Relaxed surfaces of Mn7Ir6AsNa (P4/nmm)

Miller indices refer to the conventional cell with roughly a = 3.9 Å, c = 28.9 Å. A slab's termination, or an adsorbate's site, needn't be the most stable one. Unless it was free, the lattice is the bulk crystal's, which may come from another functional.

A (001) slab (2 As, 12 Ir, 14 Mn and 2 Na atoms), relaxed in r2SCAN:
30
Lattice="3.8994 0 0 0 3.8994 0 0 0 41.6244" pbc="T T F"
Na 0 1.95 7.426
As 1.95 0 8.403
Mn 0 0 10.058
Mn 1.95 1.95 10.058
Ir 1.95 0 11.806
Ir 0 1.95 11.827
Mn 0 0 13.635
Mn 1.95 1.95 13.635
Ir 1.95 0 15.426
Ir 0 1.95 15.423
Mn 0 0 17.221
Mn 1.95 1.95 17.221
Ir 1.95 0 19.017
Ir 0 1.95 19.018
Mn 0 0 20.812
Mn 1.95 1.95 20.812
Ir 1.95 0 22.607
Ir 0 1.95 22.607
Mn 0 0 24.403
Mn 1.95 1.95 24.403
Ir 1.95 0 26.201
Ir 0 1.95 26.198
Mn 0 0 27.989
Mn 1.95 1.95 27.989
Ir 1.95 0 29.798
Ir 0 1.95 29.819
Mn 0 0 31.567
Mn 1.95 1.95 31.567
As 0 1.95 33.221
Na 1.95 0 34.199

A (112) slab (8 As, 48 Ir, 56 Mn and 8 Na atoms), relaxed in r2SCAN with the first 44 atoms held:
120
Lattice="5.5146 0 0 0 29.4487 0 0 0 25.6331" pbc="T T F"
Mn 0 24.372 10.79
Mn 2.757 24.372 10.79
Ir 1.379 3.999 11.117
Ir 4.136 4.003 11.117
Ir 1.379 18.797 11.13
Ir 4.136 18.814 11.134
Mn 0 27.9 11.462
Mn 2.757 27.9 11.462
Ir 4.136 7.537 11.791
Ir 1.379 7.554 11.794
Ir 4.136 22.348 11.807
Ir 1.379 22.351 11.808
Mn 0 1.978 12.135
Mn 2.757 1.978 12.135
Mn 0 16.819 12.157
Mn 2.757 16.819 12.157
As 1.379 10.89 12.43
Ir 1.379 25.878 12.48
Ir 4.136 25.878 12.48
Na 4.136 11.874 12.618
Mn 0 5.5 12.806
Mn 2.757 5.5 12.806
Mn 0 20.334 12.827
Mn 2.757 20.334 12.827
Na 1.379 13.96 13.015
As 4.136 14.945 13.203
Ir 1.379 29.405 13.153
Ir 4.136 29.405 13.153
Mn 0 9.016 13.476
Mn 2.757 9.016 13.476
Mn 0 23.856 13.498
Mn 2.757 23.856 13.498
Ir 1.379 3.487 13.826
Ir 4.136 3.483 13.825
Ir 1.379 18.297 13.842
Ir 4.136 18.281 13.839
Mn 0 27.383 14.171
Mn 2.757 27.383 14.171
Ir 1.379 7.021 14.499
Ir 4.136 7.037 14.503
Ir 1.379 21.831 14.516
Ir 4.136 21.835 14.517
Mn 0 1.462 14.843
Mn 2.757 1.462 14.843
Na 1.379 17.531 6.371
As 4.136 17.013 7.408
Mn 2.774 21.36 7.494
Mn 5.498 21.36 7.494
Ir 1.379 0.984 7.894
Ir 4.136 0.984 7.897
Mn 0.015 9.812 7.99
Mn 2.743 9.813 7.992
Mn 0.003 24.877 8.18
Mn 2.755 24.877 8.18
Ir 4.136 19.285 8.396
Ir 1.379 4.502 8.537
Ir 4.136 4.487 8.538
Ir 1.379 19.447 8.512
Mn 0 28.397 8.709
Mn 2.758 28.397 8.709
Ir 1.379 7.975 9.074
Ir 1.379 22.862 9.07
Ir 4.136 22.878 9.072
Ir 4.136 7.965 9.159
Mn 0 2.504 9.434
Mn 2.757 2.504 9.434
As 4.137 11.435 9.406
Mn 0.037 17.353 9.431
Mn 2.72 17.353 9.431
Na 1.38 12.424 9.691
Ir 1.379 26.42 9.748
Ir 4.136 26.416 9.747
Na 4.136 14.539 9.763
Mn 0.006 5.993 10.1
Mn 2.751 5.993 10.1
Mn 2.776 20.841 10.132
Mn 5.496 20.841 10.132
As 1.379 15.442 10.402
Ir 1.379 0.477 10.479
Ir 4.136 0.476 10.479
Mn 0 9.54 10.683
Mn 2.757 9.54 10.683
Mn 0 16.294 14.95
Mn 2.758 16.294 14.95
As 4.136 10.393 15.231
Ir 1.379 25.358 15.154
Ir 4.136 25.357 15.154
Mn 0.019 4.994 15.501
Mn 2.739 4.994 15.501
Mn 2.764 19.841 15.533
Mn 5.508 19.841 15.533
Na 1.378 11.295 15.87
Na 4.137 13.411 15.942
Ir 1.379 28.867 15.886
Ir 4.136 28.863 15.885
Mn 2.795 8.481 16.202
Mn 5.477 8.481 16.202
As 1.379 14.399 16.227
Mn 0 23.331 16.199
Mn 2.758 23.331 16.199
Ir 1.379 17.869 16.474
Ir 1.379 2.957 16.561
Ir 4.136 2.973 16.563
Ir 4.136 17.859 16.559
Mn 0 26.886 16.924
Mn 2.757 26.886 16.924
Ir 4.136 6.388 17.121
Ir 1.379 21.347 17.095
Ir 4.136 21.332 17.096
Ir 1.379 6.549 17.237
Mn 2.76 0.957 17.453
Mn 5.512 0.957 17.453
Mn 2.772 16.022 17.643
Mn 5.5 16.021 17.642
Ir 1.379 24.85 17.736
Ir 4.136 24.85 17.739
Mn 0.016 4.474 18.139
Mn 2.741 4.474 18.139
As 1.379 8.822 18.225
Na 4.136 8.303 19.262

A (100) slab (6 As, 36 Ir, 42 Mn and 6 Na atoms), relaxed in r2SCAN:
90
Lattice="3.8994 0 0 0 28.9278 0 0 0 24.5685" pbc="T T F"
Mn 1.95 10.403 7.078
Na 0 13.69 7.079
As 0 16.831 7.221
Mn 1.95 3.511 7.329
Mn 1.95 7.034 7.268
Ir 0 8.758 7.339
Ir 0 5.309 7.435
Mn 1.95 18.328 7.404
Mn 1.95 25.263 7.439
Mn 1.95 28.854 7.372
Ir 0 1.732 7.484
Mn 1.95 21.737 7.471
Ir 0 27.059 7.541
Ir 0 20.005 7.64
Ir 0 23.483 7.608
As 1.95 12.391 8.926
Mn 0 10.718 9.055
Na 1.95 15.637 9.226
Ir 1.95 1.745 9.344
Mn 0 3.535 9.332
Ir 1.95 5.324 9.309
Mn 0 7.11 9.305
Ir 1.95 8.931 9.251
Mn 0 18.151 9.438
Mn 0 25.299 9.436
Ir 1.95 27.09 9.398
Mn 0 28.883 9.371
Ir 1.95 19.921 9.508
Mn 0 21.721 9.518
Ir 1.95 23.506 9.472
Mn 1.95 10.791 11.097
Na 0 13.405 11.089
Mn 1.95 7.172 11.214
Ir 0 9.006 11.157
Ir 0 1.771 11.298
Mn 1.95 3.561 11.257
Ir 0 5.356 11.25
Ir 0 27.124 11.348
Mn 1.95 28.913 11.305
As 0 16.505 11.434
Mn 1.95 21.723 11.444
Ir 0 23.534 11.411
Mn 1.95 25.333 11.363
Mn 1.95 18.147 11.454
Ir 0 19.894 11.462
Mn 0 7.204 13.123
Ir 1.95 9.033 13.105
Mn 0 10.78 13.114
As 1.95 12.422 13.134
Ir 1.95 1.804 13.219
Mn 0 3.594 13.204
Ir 1.95 5.393 13.156
Mn 0 0.015 13.262
Ir 1.95 23.571 13.317
Mn 0 25.366 13.311
Ir 1.95 27.157 13.269
Ir 1.95 19.921 13.411
Mn 0 21.755 13.353
Na 1.95 15.522 13.478
Mn 0 18.136 13.471
Mn 1.95 7.206 15.049
Mn 1.95 3.628 15.131
Ir 0 5.421 15.096
Ir 0 9.006 15.059
Mn 1.95 10.776 15.129
Mn 1.95 0.044 15.196
Ir 0 1.837 15.169
Mn 1.95 25.392 15.235
Ir 0 27.182 15.223
Na 0 13.29 15.342
Ir 0 19.996 15.317
Mn 1.95 21.817 15.263
Ir 0 23.603 15.258
Mn 1.95 18.209 15.513
As 0 16.536 15.642
Ir 1.95 8.922 16.927
Ir 1.95 1.868 17.026
Ir 1.95 5.444 16.959
Mn 0 3.664 17.128
Mn 0 7.19 17.096
Ir 1.95 23.618 17.132
Ir 1.95 27.195 17.083
Mn 0 0.074 17.195
Mn 0 10.599 17.163
Ir 1.95 20.169 17.229
Mn 0 25.416 17.239
As 1.95 12.096 17.347
Mn 0 21.893 17.3
Na 1.95 15.238 17.489
Mn 0 18.525 17.49

A (113) slab (8 As, 48 Ir, 56 Mn and 8 Na atoms), relaxed in r2SCAN with the first 46 atoms held:
120
Lattice="5.5146 0 0 2.7573 30.0872 0 0 0 25.4241" pbc="T T F"
Mn 2.757 20.914 10.739
Mn 5.515 20.914 10.739
Ir 4.136 26.466 10.893
Ir 6.893 26.466 10.893
Mn 2.757 1.936 11.048
Mn 5.515 1.936 11.048
Ir 1.379 7.504 11.206
Ir 4.136 7.52 11.211
Ir 4.136 18.777 11.562
Ir 6.893 18.793 11.567
Mn 2.757 24.361 11.725
Mn 5.515 24.361 11.725
Ir 4.136 29.918 11.88
Ir 6.893 29.918 11.88
Mn 2.757 5.383 12.034
Mn 5.515 5.383 12.034
As 4.136 10.785 12.145
Na 1.379 11.749 12.42
Mn 2.757 16.715 12.406
Mn 5.515 16.715 12.406
Ir 4.136 22.256 12.557
Ir 6.893 22.252 12.556
Mn 2.757 27.813 12.712
Mn 5.515 27.813 12.712
Ir 1.379 3.283 12.867
Ir 4.136 3.286 12.868
Mn 2.757 8.824 13.018
Mn 5.515 8.824 13.018
Na 4.136 13.79 13.004
As 1.379 14.754 13.279
Mn 2.757 20.155 13.39
Mn 5.515 20.155 13.39
Ir 4.136 25.708 13.544
Ir 6.893 25.708 13.544
Mn 2.757 1.178 13.699
Mn 5.515 1.178 13.699
Ir 4.136 6.745 13.857
Ir 1.379 6.762 13.862
Ir 4.136 18.035 14.218
Ir 6.893 18.019 14.213
Mn 2.757 23.603 14.376
Mn 5.515 23.603 14.376
Ir 4.136 29.16 14.531
Ir 6.893 29.16 14.531
Mn 2.757 4.625 14.685
Mn 5.515 4.625 14.685
Na 4.138 17.935 6.703
Mn 2.771 10.067 7.614
Mn 5.5 10.067 7.615
Mn 2.755 29.309 7.566
Ir 1.376 4.789 7.734
Ir 4.138 4.803 7.737
As 6.894 17.338 7.692
Mn 2.74 21.663 8.176
Mn 5.531 21.67 8.182
Mn 2.757 2.69 8.338
Ir 4.198 27.235 8.344
Ir 6.831 27.235 8.345
Mn 5.516 2.657 8.351
Ir 4.136 8.137 8.538
Ir 1.378 8.123 8.62
Ir 6.892 19.511 8.884
Ir 4.136 19.656 9.005
Mn 2.758 25.134 8.99
Mn 5.513 25.051 9.023
Ir 1.417 0.597 9.235
Ir 4.098 0.6 9.236
As 1.378 11.58 9.152
Mn 2.764 6.098 9.438
Mn 5.508 6.098 9.44
Na 4.136 12.54 9.545
Mn 2.795 17.493 9.739
Mn 5.478 17.492 9.739
Na 1.379 14.654 9.802
Ir 4.129 23.036 9.88
Ir 6.9 23.046 9.886
Mn 2.758 28.566 10.086
Mn 5.514 28.593 10.071
Ir 1.377 4.015 10.257
Ir 4.137 4.012 10.255
Mn 2.759 9.589 10.27
Mn 5.513 9.589 10.27
As 4.136 15.5 10.534
As 1.379 10.039 14.89
Mn 5.517 15.95 15.155
Mn 2.756 15.95 15.154
Ir 4.137 21.523 15.167
Ir 6.892 21.527 15.169
Mn 5.514 27.06 15.338
Mn 2.757 27.033 15.354
Ir 1.385 2.502 15.544
Ir 4.129 2.492 15.538
Na 4.136 10.884 15.623
Mn 2.72 8.046 15.685
Mn 5.551 8.046 15.685
Na 1.38 12.999 15.879
Mn 2.75 19.44 15.986
Mn 5.521 19.441 15.984
Ir 4.098 24.941 16.189
Ir 6.931 24.939 16.188
As 4.137 13.959 16.273
Mn 2.756 0.404 16.434
Mn 5.516 0.487 16.401
Ir 1.378 5.883 16.419
Ir 4.137 6.028 16.54
Ir 4.136 17.416 16.804
Ir 6.893 17.402 16.887
Mn 2.758 22.849 17.086
Mn 5.513 22.881 17.074
Ir 4.074 28.391 17.08
Ir 6.955 28.391 17.079
Mn 2.775 3.876 17.248
Mn 5.498 3.869 17.242
As 4.135 8.201 17.732
Ir 4.137 20.749 17.69
Ir 6.891 20.736 17.687
Mn 2.741 15.472 17.807
Mn 5.527 15.472 17.812
Mn 5.517 26.317 17.858
Na 1.377 7.604 18.721

A (113) slab (8 As, 48 Ir, 56 Mn and 8 Na atoms), relaxed in r2SCAN with the first 52 atoms held:
120
Lattice="5.5146 0 0 2.7573 30.0872 0 0 0 26.5675" pbc="T T F"
Ir 4.136 24.95 11.049
Ir 6.893 24.95 11.049
Mn 2.757 0.42 11.204
Mn 5.515 0.42 11.204
Ir 1.379 5.987 11.362
Ir 4.136 6.004 11.367
Ir 4.136 17.261 11.718
Ir 6.893 17.277 11.723
Mn 2.757 22.845 11.881
Mn 5.515 22.845 11.881
Ir 4.136 28.402 12.036
Ir 6.893 28.402 12.036
Mn 2.757 3.867 12.19
Mn 5.515 3.867 12.19
As 4.136 9.269 12.301
Na 1.379 10.233 12.576
Mn 2.757 15.198 12.562
Mn 5.515 15.198 12.562
Ir 4.136 20.74 12.713
Ir 6.893 20.736 12.712
Mn 2.757 26.297 12.868
Mn 5.515 26.297 12.868
Ir 1.379 1.767 13.023
Ir 4.136 1.77 13.024
Mn 2.757 7.308 13.174
Mn 5.515 7.308 13.174
Na 4.136 12.274 13.16
As 1.379 13.238 13.436
Mn 2.757 18.639 13.546
Mn 5.515 18.639 13.546
Ir 4.136 24.192 13.7
Ir 6.893 24.192 13.7
Mn 2.757 29.749 13.855
Mn 5.515 29.749 13.855
Ir 1.379 5.246 14.018
Ir 4.136 5.229 14.013
Ir 4.136 16.519 14.374
Ir 6.893 16.503 14.369
Mn 2.757 22.086 14.532
Mn 5.515 22.086 14.532
Ir 4.136 27.644 14.687
Ir 6.893 27.644 14.687
Mn 2.757 3.109 14.841
Mn 5.515 3.109 14.841
As 1.379 8.511 14.952
Na 4.136 9.474 15.227
Mn 2.757 14.44 15.213
Mn 5.515 14.44 15.213
Ir 4.136 19.978 15.363
Ir 6.893 19.982 15.364
Mn 2.757 25.539 15.519
Mn 5.515 25.539 15.519
Ir 4.136 22.248 7.569
Ir 6.893 22.247 7.566
Mn 2.752 20.161 8.192
Mn 5.52 20.161 8.192
Ir 4.136 25.636 8.514
Ir 6.893 25.638 8.515
Ir 4.136 6.619 8.806
Ir 1.379 6.762 8.861
As 1.379 9.319 8.901
Na 4.136 10.455 8.909
Ir 4.136 18.119 9.131
Ir 6.893 18.092 9.142
Mn 2.757 23.605 9.251
Mn 5.515 23.605 9.251
Mn 2.75 4.585 9.499
Mn 5.522 4.585 9.499
Ir 4.136 29.169 9.524
Ir 6.893 29.17 9.522
Mn 2.758 16.02 9.852
Mn 5.514 16.02 9.852
Ir 4.136 21.503 10.1
Ir 6.893 21.503 10.102
Mn 2.757 27.075 10.17
Mn 5.514 27.075 10.17
Na 1.379 13.039 10.319
Ir 1.379 2.518 10.422
Ir 4.136 2.504 10.438
Mn 2.788 8.054 10.526
Mn 5.484 8.054 10.526
As 4.136 14.011 10.618
Mn 2.763 19.401 10.904
Mn 5.509 19.401 10.904
Ir 1.379 1.027 15.643
Ir 4.136 1.023 15.644
Mn 2.772 6.575 15.88
Mn 5.5 6.575 15.88
Na 1.379 11.477 15.932
As 4.136 12.501 16.159
Mn 2.758 17.927 16.232
Mn 5.514 17.927 16.232
Ir 4.136 23.424 16.388
Ir 6.893 23.423 16.387
Mn 2.76 29.01 16.48
Mn 5.511 29.01 16.48
Ir 4.136 4.451 16.627
Ir 1.379 4.452 16.701
Ir 4.136 15.746 16.937
Ir 6.893 15.753 16.97
Mn 2.757 21.346 17.09
Mn 5.515 21.346 17.09
Ir 4.136 26.884 17.366
Ir 6.893 26.885 17.366
Mn 2.762 2.393 17.536
Mn 5.509 2.393 17.536
As 4.136 7.757 17.87
Mn 2.73 13.749 17.899
Mn 5.542 13.749 17.899
Mn 2.757 24.815 18.084
Mn 5.515 24.815 18.084
Ir 1.379 0.261 18.238
Ir 4.136 0.26 18.234
Na 1.379 8.84 18.152
Mn 2.746 5.689 18.419
Mn 5.526 5.69 18.419
As 1.379 11.938 18.863
Na 4.136 10.952 18.986
Mn 2.757 28.286 19.053
Mn 5.514 28.286 19.053

A (113) slab (8 As, 48 Ir, 56 Mn and 8 Na atoms), relaxed in r2SCAN with the first 44 atoms held:
120
Lattice="5.5146 0 0 2.7573 30.0872 0 0 0 25.3134" pbc="T T F"
Ir 1.379 3.283 10.784
Ir 4.136 3.286 10.785
Mn 2.757 8.824 10.934
Mn 5.515 8.824 10.934
Na 4.136 13.79 10.92
As 1.379 14.754 11.196
Mn 2.757 20.155 11.307
Mn 5.515 20.155 11.307
Ir 4.136 25.708 11.46
Ir 6.893 25.708 11.46
Mn 2.757 1.178 11.616
Mn 5.515 1.178 11.616
Ir 4.136 6.745 11.774
Ir 1.379 6.762 11.778
Ir 4.136 18.035 12.134
Ir 6.893 18.019 12.13
Mn 2.757 23.603 12.292
Mn 5.515 23.603 12.292
Ir 4.136 29.16 12.448
Ir 6.893 29.16 12.448
Mn 2.757 4.625 12.601
Mn 5.515 4.625 12.601
As 1.379 10.027 12.712
Na 4.136 10.991 12.988
Mn 2.757 15.957 12.974
Mn 5.515 15.957 12.974
Ir 4.136 21.494 13.123
Ir 6.893 21.498 13.124
Mn 2.757 27.055 13.279
Mn 5.515 27.055 13.279
Ir 1.379 2.528 13.436
Ir 4.136 2.525 13.435
Mn 2.757 8.066 13.585
Mn 5.515 8.066 13.585
Na 1.379 13.032 13.571
As 4.136 13.996 13.847
Mn 2.757 19.397 13.958
Mn 5.515 19.397 13.958
Ir 4.136 24.95 14.111
Ir 6.893 24.95 14.111
Mn 2.757 0.42 14.267
Mn 5.515 0.42 14.267
Ir 1.379 5.987 14.425
Ir 4.136 6.004 14.429
Na 4.136 12.313 7.163
As 1.379 11.328 7.297
Mn 2.746 17.597 7.721
Mn 5.525 17.598 7.721
Na 1.379 14.431 8.001
Ir 4.136 23.057 7.987
Ir 6.893 23.058 7.987
Mn 2.758 28.504 8.089
Mn 5.514 28.504 8.089
Ir 1.379 4.036 8.276
Ir 4.136 4.024 8.267
Mn 2.729 9.522 8.27
Mn 5.543 9.522 8.27
As 4.136 15.528 8.269
Mn 2.763 20.938 8.583
Mn 5.509 20.938 8.583
Mn 2.758 1.919 8.902
Mn 5.514 1.919 8.902
Ir 4.136 26.4 8.852
Ir 6.893 26.401 8.853
Ir 1.379 7.491 9.155
Ir 4.136 7.511 9.207
Ir 6.893 18.853 9.426
Ir 4.136 18.848 9.507
Mn 2.755 24.348 9.687
Mn 5.517 24.348 9.688
Ir 4.136 29.944 9.765
Ir 6.893 29.943 9.765
Mn 2.761 5.392 9.949
Mn 5.511 5.392 9.949
As 4.136 10.776 9.999
Na 1.379 11.792 10.222
Mn 2.768 16.714 10.256
Mn 5.503 16.714 10.255
Ir 4.136 22.24 10.51
Ir 6.893 22.237 10.51
Mn 2.758 27.805 10.603
Mn 5.514 27.805 10.603
Ir 4.136 17.293 14.732
Ir 6.893 17.297 14.761
Mn 2.755 22.853 14.965
Mn 5.517 22.853 14.965
Ir 4.136 28.418 15.058
Ir 6.893 28.417 15.058
Mn 2.763 3.854 15.255
Mn 5.509 3.854 15.255
As 4.136 9.278 15.525
Mn 2.79 15.223 15.596
Mn 5.482 15.223 15.596
Na 1.379 10.235 15.833
Ir 4.136 20.727 15.791
Ir 6.893 20.705 15.811
Mn 2.758 26.309 15.889
Mn 5.513 26.309 15.889
Ir 1.379 1.717 16.112
Ir 4.136 1.717 16.113
Mn 2.757 7.268 16.281
Mn 5.515 7.268 16.281
Mn 2.751 18.655 16.668
Mn 5.521 18.655 16.667
Ir 4.136 24.248 16.716
Ir 6.893 24.253 16.718
Ir 1.379 5.204 17.011
Ir 4.136 5.174 17.023
Mn 2.757 29.737 16.981
Mn 5.515 29.737 16.981
Na 4.136 12.72 17.052
As 1.379 13.922 17.193
Ir 6.893 16.482 17.263
Ir 4.136 16.616 17.323
Mn 2.757 22.15 17.482
Mn 5.515 22.15 17.482
Ir 4.136 27.615 17.58
Ir 6.893 27.615 17.579
Mn 2.748 3.109 17.813
Mn 5.524 3.109 17.813

A (112) slab (8 As, 48 Ir, 56 Mn and 8 Na atoms), relaxed in r2SCAN with the first 47 atoms held:
120
Lattice="5.5146 0 0 0 29.4487 0 0 0 25.9978" pbc="T T F"
Ir 4.136 7.537 11.12
Ir 1.379 7.554 11.123
Ir 4.136 22.348 11.136
Ir 1.379 22.351 11.137
Mn 0 1.978 11.463
Mn 2.757 1.978 11.463
Mn 0 16.819 11.485
Mn 2.757 16.819 11.485
As 1.379 10.89 11.759
Ir 1.379 25.878 11.809
Ir 4.136 25.878 11.809
Na 4.136 11.874 11.946
Mn 0 5.5 12.135
Mn 2.757 5.5 12.135
Mn 0 20.334 12.156
Mn 2.757 20.334 12.156
Na 1.379 13.96 12.344
As 4.136 14.945 12.532
Ir 1.379 29.405 12.481
Ir 4.136 29.405 12.481
Mn 0 9.016 12.805
Mn 2.757 9.016 12.805
Mn 0 23.856 12.827
Mn 2.757 23.856 12.827
Ir 1.379 3.487 13.154
Ir 4.136 3.483 13.154
Ir 1.379 18.297 13.171
Ir 4.136 18.281 13.168
Mn 0 27.383 13.499
Mn 2.757 27.383 13.499
Ir 1.379 7.021 13.828
Ir 4.136 7.037 13.831
Ir 1.379 21.831 13.844
Ir 4.136 21.835 13.845
Mn 0 1.462 14.172
Mn 2.757 1.462 14.172
Mn 0 16.302 14.194
Mn 2.757 16.302 14.194
As 4.136 10.374 14.467
Ir 1.379 25.362 14.517
Ir 4.136 25.362 14.517
Na 1.379 11.358 14.655
Mn 0 4.984 14.843
Mn 2.757 4.984 14.843
Mn 0 19.818 14.864
Mn 2.757 19.818 14.864
Na 4.136 13.444 15.052
Mn 0 24.864 7.52
Mn 2.758 24.864 7.52
Mn 0.001 28.396 8.171
Mn 2.757 28.396 8.171
As 4.136 10.69 8.413
Ir 1.379 7.976 8.511
Na 1.379 11.923 8.493
Ir 1.379 22.875 8.502
Ir 4.136 22.872 8.498
Ir 4.136 8.121 8.56
Mn 0 2.485 8.849
Mn 2.758 2.485 8.849
Mn 2.768 17.429 8.842
Mn 5.504 17.429 8.842
Ir 1.379 26.407 9.079
Ir 4.136 26.409 9.079
Mn 2.765 6.001 9.358
Mn 5.506 6.001 9.358
Na 4.135 14.463 9.4
Mn 0.006 20.807 9.394
Mn 2.751 20.807 9.394
As 1.378 15.426 9.589
Ir 1.379 0.478 9.736
Ir 4.136 0.476 9.735
Mn 0.03 9.529 10.111
Mn 2.727 9.529 10.111
Mn 2.761 24.366 10.136
Mn 5.511 24.366 10.136
Ir 1.379 4.017 10.426
Ir 4.136 4.035 10.406
Ir 4.136 18.836 10.418
Ir 1.379 18.839 10.495
Mn 0.001 27.901 10.814
Mn 2.756 27.901 10.814
Ir 1.379 28.877 15.148
Ir 4.136 28.875 15.149
As 1.379 14.367 15.314
Mn 2.758 23.331 15.545
Mn 5.514 23.331 15.545
Mn 0.014 8.506 15.577
Mn 2.743 8.506 15.577
Ir 1.379 2.973 15.827
Ir 4.136 2.974 15.826
Ir 1.379 17.781 15.823
Ir 4.136 17.787 15.848
Mn 0 26.854 16.251
Mn 2.757 26.854 16.251
Ir 1.379 6.453 16.515
Ir 1.379 21.326 16.485
Ir 4.136 21.315 16.503
Ir 4.136 6.458 16.595
Mn 2.759 0.941 16.829
Mn 5.513 0.941 16.829
Mn 0.032 15.81 16.888
Mn 2.725 15.81 16.888
Ir 1.379 24.827 17.091
Ir 4.136 24.829 17.089
As 1.379 9.872 17.477
Mn 0.005 4.461 17.622
Mn 2.752 4.461 17.621
Na 4.136 10.832 17.611
Mn 2.765 19.341 17.597
Mn 5.507 19.341 17.597
Ir 1.379 28.442 17.752
Ir 4.136 28.441 17.753
Mn 2.766 7.845 18.191
Mn 5.506 7.845 18.191
Ir 1.379 2.419 18.406
Ir 4.136 2.419 18.407
Ir 4.136 17.24 18.422
Na 1.379 13.45 18.549
Ir 1.379 17.387 18.461
As 4.136 14.695 18.616

A (111) slab (8 As, 48 Ir, 56 Mn and 8 Na atoms), relaxed in r2SCAN with the first 48 atoms held:
120
Lattice="5.5146 0 0 2.7573 29.0589 0 0 0 26.3018" pbc="T T F"
Ir 1.379 1.133 11.18
Ir 4.136 1.133 11.18
Mn 2.757 17.568 11.361
Mn 5.515 17.568 11.361
Ir 1.379 4.707 11.52
Ir 4.136 4.711 11.521
Mn 2.757 21.13 11.701
Mn 5.515 21.13 11.701
Ir 1.379 8.309 11.864
Ir 4.136 8.292 11.862
Mn 2.757 24.699 12.041
Mn 5.515 24.699 12.041
As 1.379 11.69 12.186
Na 4.136 12.688 12.281
Mn 2.757 28.274 12.382
Mn 5.515 28.274 12.382
Na 6.893 14.801 12.482
As 4.136 15.799 12.577
Mn 2.757 2.79 12.722
Mn 5.515 2.79 12.722
Ir 4.136 19.18 12.9
Ir 6.893 19.197 12.901
Mn 2.757 6.359 13.063
Mn 5.515 6.359 13.063
Ir 4.136 22.782 13.243
Ir 6.893 22.778 13.243
Mn 2.757 9.921 13.402
Mn 5.515 9.921 13.402
Ir 4.136 26.356 13.584
Ir 6.893 26.356 13.584
Ir 1.379 0.872 13.924
Ir 4.136 0.872 13.924
Mn 2.757 17.306 14.106
Mn 5.515 17.306 14.106
Ir 1.379 4.449 14.265
Ir 4.136 4.446 14.265
Mn 2.757 20.869 14.446
Mn 5.515 20.869 14.446
Ir 1.379 8.031 14.607
Ir 4.136 8.047 14.608
Mn 2.757 24.438 14.786
Mn 5.515 24.438 14.786
As 4.136 11.428 14.931
Na 1.379 12.426 15.026
Mn 2.757 28.012 15.126
Mn 5.515 28.012 15.126
Na 4.136 14.54 15.227
As 6.893 15.537 15.322
Ir 4.136 19.876 7.548
Ir 6.893 19.925 7.532
Na 1.378 11.031 7.758
Ir 4.136 23.263 7.903
Ir 6.893 23.261 7.903
Ir 4.136 26.871 8.241
Ir 6.893 26.873 8.24
Mn 2.746 17.991 8.506
Mn 5.526 17.991 8.506
Ir 1.379 1.365 8.564
Ir 4.136 1.37 8.565
As 4.136 11.02 8.731
Ir 1.379 5 8.91
Ir 4.136 4.981 8.901
Mn 2.755 21.432 9.024
Mn 5.517 21.432 9.024
Ir 1.379 8.379 9.215
Ir 4.136 8.564 9.214
Mn 2.756 24.965 9.272
Mn 5.516 24.965 9.272
Na 4.136 15.064 9.481
As 6.893 16.148 9.63
Mn 2.757 28.533 9.632
Mn 5.515 28.533 9.632
Mn 2.757 3.06 9.939
Mn 5.515 3.06 9.939
Ir 4.136 19.47 10.181
Ir 6.893 19.493 10.214
Mn 2.778 6.618 10.323
Mn 5.494 6.618 10.323
Ir 4.136 23.066 10.545
Ir 6.893 23.071 10.546
Mn 2.715 10.16 10.611
Mn 5.557 10.16 10.611
Ir 4.136 26.61 10.869
Ir 6.893 26.611 10.868
Mn 2.756 2.531 15.442
Mn 5.516 2.531 15.442
Ir 4.136 18.922 15.689
Ir 6.893 18.906 15.651
Mn 2.77 6.097 15.772
Mn 5.501 6.097 15.772
Ir 4.136 22.51 16.032
Ir 6.893 22.52 16.029
Mn 2.741 9.697 16.192
Mn 5.53 9.697 16.192
Ir 4.136 26.09 16.367
Ir 6.893 26.088 16.364
Ir 1.379 0.616 16.696
Ir 4.136 0.617 16.699
Mn 2.785 17.058 16.854
Mn 5.487 17.058 16.854
Ir 1.379 4.183 17.034
Ir 4.136 4.182 17.037
Mn 2.748 20.598 17.099
Mn 5.524 20.598 17.099
Ir 1.379 7.738 17.323
Ir 4.136 7.757 17.4
Mn 2.758 24.186 17.448
Mn 5.513 24.186 17.448
Mn 2.757 27.768 17.778
Mn 5.515 27.768 17.778
As 1.379 11.221 17.935
Na 4.136 12.343 17.97
Mn 2.758 2.28 18.116
Mn 5.514 2.28 18.116
As 4.136 15.432 18.104
Na 1.379 14.503 18.398
Mn 2.751 5.837 18.459
Mn 5.521 5.837 18.459
Mn 2.769 9.292 18.846
Mn 5.503 9.292 18.847
